Relaxed structures from a DFT study of Ni(acac)2 adsorbed on Al/Ni-terminated NiAl(110) precovered with 1.8 acac per nm²

They can include metastable forms and reference structures, such as a clean host or a free molecule. Learned potentials proposed many of the starting structures, and made any amorphous part.

A slab (Al56C25H35Ni57O10), relaxed in rev-vdW-DF2 with the first 56 atoms held:
183
Lattice="14.112 0 0 -4.704 11.6418 0 0 0 32.5" pbc="T T F"
Ni 0 0 6
Ni 7.056 0 6
Al 4.704 0.832 6
Al 11.76 0.832 6
Ni 2.352 1.663 6
Ni 9.408 1.663 6
Al 0 2.495 6
Al 7.056 2.495 6
Ni 4.704 3.326 6
Ni 11.76 3.326 6
Al 2.352 4.158 6
Al 9.408 4.158 6
Ni 0 4.989 6
Ni 7.056 4.989 6
Al -2.352 5.821 6
Al 4.704 5.821 6
Ni 2.352 6.652 6
Ni 9.408 6.652 6
Al 0 7.484 6
Al 7.056 7.484 6
Ni -2.352 8.316 6
Ni 4.704 8.316 6
Al 2.352 9.147 6
Al 9.408 9.147 6
Ni 0 9.979 6
Ni 7.056 9.979 6
Al -2.352 10.81 6
Al 4.704 10.81 6
Ni 3.528 0 8.037
Ni 10.584 0 8.037
Al 1.176 0.832 8.037
Al 8.232 0.832 8.037
Ni 5.88 1.663 8.037
Ni 12.936 1.663 8.037
Al 3.528 2.495 8.037
Al 10.584 2.495 8.037
Ni 1.176 3.326 8.037
Ni 8.232 3.326 8.037
Al -1.176 4.158 8.037
Al 5.88 4.158 8.037
Ni 3.528 4.989 8.037
Ni 10.584 4.989 8.037
Al 1.176 5.821 8.037
Al 8.232 5.821 8.037
Ni -1.176 6.652 8.037
Ni 5.88 6.652 8.037
Al 3.528 7.484 8.037
Al 10.584 7.484 8.037
Ni 1.176 8.316 8.037
Ni 8.232 8.316 8.037
Al -1.176 9.147 8.037
Al 5.88 9.147 8.037
Ni -3.528 9.979 8.037
Ni 3.528 9.979 8.037
Al 1.176 10.81 8.037
Al 8.232 10.81 8.037
Ni -0.002 0.006 10.038
Ni 7.07 0.001 10.032
Al 4.724 0.839 10.041
Al 11.743 0.815 10.042
Ni 9.405 1.657 10.043
Al 9.393 4.145 10.041
Al 2.365 4.168 10.05
Ni 7.058 4.986 10.034
Al 4.721 5.829 10.043
Al 0.014 7.488 10.05
Ni 4.71 8.317 10.043
Al 9.391 9.136 10.043
Al 2.372 9.16 10.043
Ni 0 9.971 10.045
Ni 7.044 9.972 10.03
Ni 2.362 1.664 10.114
Al -0.009 2.484 10.053
Al 7.063 2.498 10.059
Ni 4.699 3.318 10.07
Ni 11.759 3.324 10.051
Ni -0.005 4.987 10.105
Al 11.749 5.81 10.052
Ni 2.354 6.652 10.053
Ni 9.414 6.658 10.067
Al 7.05 7.475 10.056
Ni -2.358 8.32 10.12
Al -2.351 10.812 10.054
Al 4.705 10.808 10.073
Ni 3.561 0.019 11.91
Ni 12.908 1.63 11.927
Ni 1.186 3.327 11.898
Ni 3.562 5.006 11.932
Ni 10.553 4.961 11.93
Ni -1.168 6.648 11.897
Ni 1.211 8.336 11.926
Ni -3.549 9.961 11.906
Ni 5.894 1.663 11.963
Ni 8.241 3.317 11.991
Ni 5.881 6.649 11.992
Ni 8.215 8.3 11.957
Ni 3.53 9.972 11.996
Ni 5.886 11.635 11.995
Al 8.235 0.824 12.196
Al 10.576 2.476 12.173
Al 5.902 4.16 12.176
Al 8.22 5.805 12.175
Al 3.547 7.488 12.175
Al 5.884 9.144 12.195
Al 1.195 10.823 12.171
Al 8.225 10.783 12.167
Al 1.163 0.801 12.361
Al 3.554 2.506 12.405
Al -1.187 4.126 12.357
Al 1.208 5.824 12.383
Al 10.577 7.449 12.39
Al -1.148 9.154 12.353
O 1.204 0.89 14.201
O 3.476 2.562 14.245
O -1.155 4.241 14.193
O 1.147 5.888 14.225
O 10.599 7.534 14.232
O -1.226 9.208 14.19
H 3.727 0.033 15.149
H 12.868 1.453 15.074
H 10.531 4.818 15.095
C 0.859 1.596 15.222
C -1.476 4.938 15.226
H 3.678 5.029 15.19
H 8.185 8.219 15.151
H 1.355 8.352 15.179
C -1.776 9.716 15.234
C 2.88 3.074 15.264
C 0.562 6.393 15.254
C 10.295 8.259 15.252
C -0.464 1.249 15.832
C 1.64 2.633 15.752
C 11.313 4.609 15.848
C -0.673 5.958 15.755
C -3.005 9.283 15.759
C 3.599 4.209 15.928
C 1.287 7.528 15.914
C 8.97 7.961 15.887
C -1.029 10.845 15.878
H 13.606 0.168 16.036
H 11.257 3.531 16.064
H 8.874 6.881 16.073
H 2.321 7.23 16.149
H 0.009 10.538 16.078
H 4.629 3.905 16.171
H 1.244 3.15 16.627
H -1.053 6.473 16.639
H -0.677 1.816 16.747
H -3.362 9.796 16.652
H 3.091 4.57 16.831
H 11.115 5.185 16.761
H 0.783 7.88 16.823
H 8.802 8.521 16.815
H -1.501 11.2 16.803
H 3.468 10.097 17.799
H 2.11 11.258 17.882
H 1.894 9.554 18.397
C 2.588 10.407 18.381
H 7.045 1.136 19.675
C 3.003 10.739 19.79
C 7.508 0.383 20.309
O 3.534 9.765 20.434
H 5.982 5.95 21.175
H 7.142 2.76 21.384
C 7.885 0.734 21.61
O 4.621 8.065 21.851
H 4.501 5.401 21.972
C 7.652 2.131 22.123
C 5.469 5.895 22.145
Ni 4.187 9.828 22.153
H 8.617 2.59 22.387
O 3.741 11.587 22.452
C 5.233 7.289 22.668
H 6.062 5.291 22.841
H 7.053 2.087 23.044
C 5.662 7.653 23.95
O 4.856 9.89 23.865
C 5.451 8.933 24.477
H 6.178 6.914 24.559
H 6.753 10.033 25.769
C 5.949 9.286 25.853
H 6.332 8.409 26.388
H 5.136 9.747 26.432
